Relaxed structures: Fm-3m CoSi2(111) on Pm-3m YPt3(111)

7 cells of CoSi2(111) on 3 of YPt3(111), with [2-31] along [1-21]; the film is strained by +0.8% and +0.8% in the plane and −0.5% along its normal. The learned potential PET-MAD placed the film on the substrate, for up to three pairs of terminations. DFT then relaxed up to 6 Å on each side of the interface, with the rest of the substrate held and the rest of the film rigid, and the same atoms of each slab alone.

The interface (28 Co, 45 Pt, 56 Si and 15 Y atoms), relaxed in r2SCAN+rVV10:
144
Lattice="0 10.014 0 -8.6724 -5.007 0 0 0 35.84" pbc="T T F"
Y -2.893 -1.665 6.898
Y -5.784 3.342 6.898
Y -0.003 3.342 6.898
Pt -7.237 -4.174 7.124
Pt -5.783 -1.649 7.126
Pt -7.216 0.832 7.124
Pt -4.346 0.833 7.124
Pt -1.435 0.832 7.124
Pt -2.893 3.358 7.126
Pt -4.325 5.839 7.124
Pt -1.456 5.84 7.124
Pt -0.002 8.365 7.126
Pt -7.247 -2.49 9.429
Pt -4.318 -2.489 9.429
Y -5.781 0.002 9.437
Pt -2.891 -0.019 9.429
Y 0 0.002 9.437
Pt -7.209 2.518 9.429
Pt -4.356 2.517 9.429
Pt -1.427 2.518 9.429
Pt -5.782 4.988 9.429
Y -2.89 5.009 9.437
Pt 0 4.988 9.429
Pt -1.465 7.524 9.429
Y -5.782 -3.338 11.779
Pt -7.227 -0.834 11.779
Pt -4.336 -0.834 11.779
Pt -1.445 -0.835 11.779
Pt -5.782 1.669 11.779
Y -2.891 1.669 11.779
Pt 0 1.669 11.779
Pt -7.227 4.173 11.779
Pt -4.336 4.173 11.779
Pt -1.445 4.173 11.779
Pt -2.891 6.676 11.779
Y 0 6.676 11.779
Pt -5.785 -1.678 14.109
Pt -7.227 0.838 14.11
Pt -4.324 0.83 14.111
Pt -1.433 0.836 14.142
Y -5.775 3.342 14.147
Pt -2.876 3.326 14.137
Pt -7.23 5.823 14.138
Pt -4.349 5.833 14.139
Pt -1.441 5.854 14.139
Pt -0.012 8.353 14.137
Y -0.006 3.338 14.154
Y -2.89 8.334 14.152
Y -5.777 -0.004 16.361
Y -2.884 4.998 16.418
Pt -7.154 -2.557 16.478
Pt -8.667 0.106 16.521
Pt -2.88 0.065 16.484
Pt -4.233 2.443 16.512
Pt -7.284 2.469 16.471
Y -8.667 4.995 16.523
Pt -4.421 7.45 16.515
Pt -1.392 2.52 16.643
Pt -5.775 4.949 16.637
Pt -1.489 7.524 16.635
Si -4.578 3.602 18.521
Si -0.844 4.214 18.519
Si -3.244 7.143 18.523
Si -6.934 -3.573 18.57
Si -2.124 0.761 18.576
Si -8.284 2.752 18.561
Si -5.781 -0.024 19.105
Co -6.634 4.29 19.145
Co -1.617 8.582 19.144
Co -5.338 -2.145 19.234
Co -7.841 0.656 19.229
Co -4.165 1.423 19.231
Co -0.414 2.089 19.152
Co -2.889 4.985 19.313
Si -7.495 -1.524 20.007
Si -3.624 -0.756 20.009
Si -6.231 2.21 20.006
Si -2.487 2.842 19.995
Si -4.951 5.705 19.993
Si -1.238 6.41 19.992
Si 0 9.99 19.964
Si -5.353 -2.176 21.53
Si -7.846 0.688 21.527
Si -4.121 1.413 21.528
Si -0.415 2.106 21.488
Si -6.605 4.282 21.484
Si -1.629 8.558 21.482
Si -2.881 4.98 21.583
Co -8.666 4.977 22.242
Co -7.436 -1.472 22.266
Co -3.698 -0.741 22.267
Co -6.197 2.129 22.265
Co -2.463 2.826 22.267
Co -4.959 5.688 22.265
Co -1.236 6.422 22.264
Si -7.026 -3.612 23.006
Si -5.78 -0.031 23
Si -2.052 0.678 23.007
Si -8.258 2.839 23.006
Si -4.539 3.543 23.014
Si -0.82 4.266 23.015
Si -3.304 7.125 23.015
Si -7.438 -1.46 24.56
Si -3.721 -0.744 24.56
Si -6.199 2.117 24.56
Si -2.482 2.832 24.56
Si -4.96 5.693 24.56
Si -1.244 6.409 24.56
Si -0.005 9.985 24.56
Co -7.023 -3.603 25.308
Co -5.784 -0.026 25.308
Co -2.067 0.689 25.308
Co -8.262 2.835 25.308
Co -4.545 3.55 25.308
Co -0.828 4.265 25.308
Co -3.306 7.127 25.308
Si -5.374 -2.175 26.065
Si -7.852 0.686 26.065
Si -4.135 1.402 26.065
Si -0.418 2.117 26.065
Si -6.613 4.263 26.065
Si -2.896 4.978 26.065
Si -1.657 8.554 26.065
Si -7.021 -3.607 27.607
Si -5.782 -0.031 27.607
Si -2.066 0.684 27.607
Si -8.26 2.83 27.607
Si -4.544 3.545 27.607
Si -0.827 4.261 27.607
Si -3.305 7.122 27.607
Co -5.367 -2.177 28.36
Co -7.845 0.684 28.36
Co -4.128 1.399 28.36
Co -0.412 2.115 28.36
Co -6.606 4.261 28.36
Co -2.89 4.976 28.36
Co -1.651 8.552 28.36
Si -7.435 -1.459 28.967
Si -3.718 -0.744 28.967
Si -6.196 2.117 28.967
Si -2.479 2.832 28.967
Si -4.957 5.694 28.967
Si -1.24 6.409 28.967
Si -0.001 9.985 28.967

The strained slab of Fm-3m CoSi2(111) alone (28 Co and 56 Si atoms), relaxed in r2SCAN+rVV10:
84
Lattice="0 10.014 0 -8.6724 -5.007 0 0 0 24" pbc="T T F"
Si -7.001 -3.611 6.814
Si -5.762 -0.035 6.814
Si -2.045 0.681 6.814
Si -8.24 2.826 6.814
Si -4.523 3.542 6.814
Si -0.806 4.257 6.814
Si -3.284 7.118 6.814
Co -5.348 -2.18 7.452
Co -7.826 0.682 7.452
Co -4.109 1.397 7.452
Co -0.393 2.112 7.452
Co -6.587 4.258 7.452
Co -2.87 4.973 7.452
Co -1.631 8.55 7.452
Si -7.416 -1.469 8.189
Si -3.7 -0.754 8.189
Si -6.177 2.108 8.189
Si -2.461 2.823 8.189
Si -8.655 4.969 8.189
Si -4.938 5.684 8.189
Si -1.222 6.399 8.189
Si -5.339 -2.188 9.728
Si -7.817 0.673 9.728
Si -4.1 1.388 9.728
Si -0.384 2.103 9.728
Si -6.578 4.249 9.728
Si -2.861 4.965 9.728
Si -1.623 8.541 9.728
Co -7.409 -1.478 10.487
Co -3.692 -0.763 10.487
Co -6.17 2.098 10.487
Co -2.453 2.814 10.487
Co -8.648 4.959 10.487
Co -4.931 5.675 10.487
Co -1.214 6.39 10.487
Si -6.998 -3.626 11.208
Si -5.759 -0.05 11.208
Si -2.042 0.666 11.208
Si -8.237 2.812 11.208
Si -4.52 3.527 11.208
Si -0.804 4.242 11.208
Si -3.281 7.103 11.208
Si -7.42 -1.466 12.772
Si -3.703 -0.751 12.772
Si -6.181 2.11 12.772
Si -2.465 2.826 12.772
Si -8.659 4.972 12.772
Si -4.942 5.687 12.772
Si -1.226 6.402 12.772
Co -7.005 -3.609 13.52
Co -5.766 -0.033 13.52
Co -2.05 0.683 13.52
Co -8.244 2.828 13.52
Co -4.527 3.544 13.52
Co -0.81 4.259 13.52
Co -3.288 7.12 13.52
Si -5.356 -2.181 14.277
Si -7.834 0.68 14.277
Si -4.117 1.395 14.277
Si -0.4 2.11 14.277
Si -6.595 4.256 14.277
Si -2.878 4.972 14.277
Si -1.639 8.548 14.277
Si -7.003 -3.614 15.818
Si -5.764 -0.037 15.818
Si -2.048 0.678 15.818
Si -8.242 2.824 15.818
Si -4.526 3.539 15.818
Si -0.809 4.254 15.818
Si -3.287 7.115 15.818
Co -5.349 -2.183 16.572
Co -7.827 0.678 16.572
Co -4.111 1.393 16.572
Co -0.394 2.108 16.572
Co -6.588 4.254 16.572
Co -2.872 4.969 16.572
Co -1.633 8.546 16.572
Si -7.417 -1.466 17.179
Si -3.7 -0.75 17.179
Si -6.178 2.111 17.179
Si -2.461 2.826 17.179
Si -8.656 4.972 17.179
Si -4.939 5.687 17.179
Si -1.222 6.402 17.179
